Relaxed surfaces of SrCaGe (Pnma)

Miller indices refer to the conventional cell with roughly a = 8.1 Å, b = 4.9 Å, c = 9.2 Å. A slab's termination, or an adsorbate's site, needn't be the most stable one. Unless it was free, the lattice is the bulk crystal's, which may come from another functional.

A (001) slab (8 Ca, 8 Ge and 8 Sr atoms), relaxed in r2SCAN:
24
Lattice="4.9495 0 0 0 8.1225 0 0 0 32.3248" pbc="T T F"
Sr 3.712 0.314 7.773
Ge 1.237 2.068 8.601
Ca 1.237 5.037 8.571
Ca 3.712 2.914 10.059
Ge 3.712 5.994 10.146
Sr 1.237 0.076 10.967
Sr 1.237 4.154 12.274
Ge 3.712 1.879 12.984
Ca 3.712 6.907 13.183
Ca 1.237 1.178 14.581
Ge 1.237 6.214 14.804
Sr 3.712 3.878 15.533
Sr 3.712 7.939 16.792
Ge 1.237 2.153 17.521
Ca 1.237 5.239 17.744
Ca 3.712 2.845 19.141
Ge 3.712 5.941 19.341
Sr 1.237 0.093 20.051
Sr 1.237 4.138 21.358
Ge 3.712 1.933 22.179
Ca 3.712 6.975 22.266
Ge 1.237 6.129 23.724
Ca 1.237 0.976 23.754
Sr 3.712 4.375 24.552

A (100) slab (8 Ca, 8 Ge and 8 Sr atoms), relaxed in r2SCAN:
24
Lattice="4.9495 0 0 0 9.1098 0 0 0 31.2934" pbc="T T F"
Sr 1.237 7.412 7.996
Ca 1.237 3.651 8.585
Ge 3.712 5.607 9.217
Ge 1.237 0.971 9.841
Ca 3.712 8.592 10.395
Sr 3.712 2.995 11.33
Sr 1.237 6.255 11.78
Ca 1.237 0.733 12.831
Ge 3.712 8.148 13.499
Ge 1.237 3.662 13.738
Ca 3.712 5.24 14.461
Sr 3.712 1.643 15.475
Sr 1.237 7.467 15.818
Ca 1.237 3.869 16.833
Ge 3.712 5.448 17.556
Ge 1.237 0.961 17.794
Ca 3.712 8.377 18.462
Sr 3.712 2.855 19.513
Sr 1.237 6.115 19.964
Ca 1.237 0.518 20.898
Ge 3.712 8.138 21.452
Ge 1.237 3.503 22.076
Ca 3.712 5.459 22.708
Sr 3.712 1.698 23.298

A (101) slab (8 Ca, 8 Ge and 8 Sr atoms), relaxed in r2SCAN:
24
Lattice="4.9495 0 0 0 12.2051 0 0 0 25.6181" pbc="T T F"
Sr 3.712 11.204 7.496
Sr 1.237 6.001 8.123
Ge 1.237 9.056 8.113
Ca 3.712 2.817 8.296
Ge 1.237 1.332 8.842
Ca 3.712 8.286 9.48
Ge 3.712 5.301 10.309
Ca 1.237 10.885 10.333
Ca 1.237 3.624 10.893
Sr 3.712 1.071 11.538
Sr 1.237 7.544 11.979
Ge 3.712 10.044 12.064
Ge 1.237 2.161 13.554
Sr 3.712 4.661 13.639
Sr 1.237 11.134 14.081
Ca 3.712 8.582 14.726
Ca 3.712 1.32 15.285
Ge 1.237 6.904 15.309
Ca 1.237 3.919 16.138
Ge 3.712 10.873 16.777
Ca 1.237 9.388 17.322
Ge 3.712 3.15 17.505
Sr 3.712 6.204 17.495
Sr 1.237 1.001 18.122

A (102) slab (12 Ca, 12 Ge and 12 Sr atoms), relaxed in r2SCAN:
36
Lattice="4.9495 0 0 0 18.625 0 0 0 27.3356" pbc="T T F"
Ca 1.237 16.507 7.811
Sr 3.712 0.986 8.345
Ca 3.712 8.897 8.552
Sr 3.712 5.103 8.993
Ge 3.712 16.51 9.371
Ge 1.237 7.247 9.554
Ge 1.237 2.412 9.811
Ge 3.712 11.42 10.09
Sr 1.237 13.539 10.128
Ca 1.237 10.022 10.883
Sr 1.237 18.013 11.256
Ca 1.237 4.995 11.615
Ca 3.712 2.253 11.678
Sr 3.712 7.81 12.172
Ca 3.712 15.605 12.442
Sr 3.712 11.888 13.092
Ge 3.712 4.762 13.347
Ge 1.237 14.297 13.631
Ge 3.712 18.497 13.704
Ge 1.237 9.407 13.988
Sr 1.237 2.281 14.243
Ca 1.237 17.189 14.893
Sr 1.237 6.359 15.163
Ca 3.712 9.174 15.72
Ca 1.237 11.916 15.657
Sr 3.712 14.781 16.079
Ca 3.712 4.148 16.453
Sr 3.712 0.63 17.208
Ge 1.237 2.749 17.245
Ge 3.712 11.757 17.524
Ge 3.712 6.922 17.782
Ge 1.237 16.284 17.965
Sr 1.237 9.066 18.343
Ca 1.237 5.272 18.784
Sr 1.237 13.183 18.991
Ca 3.712 16.288 19.525
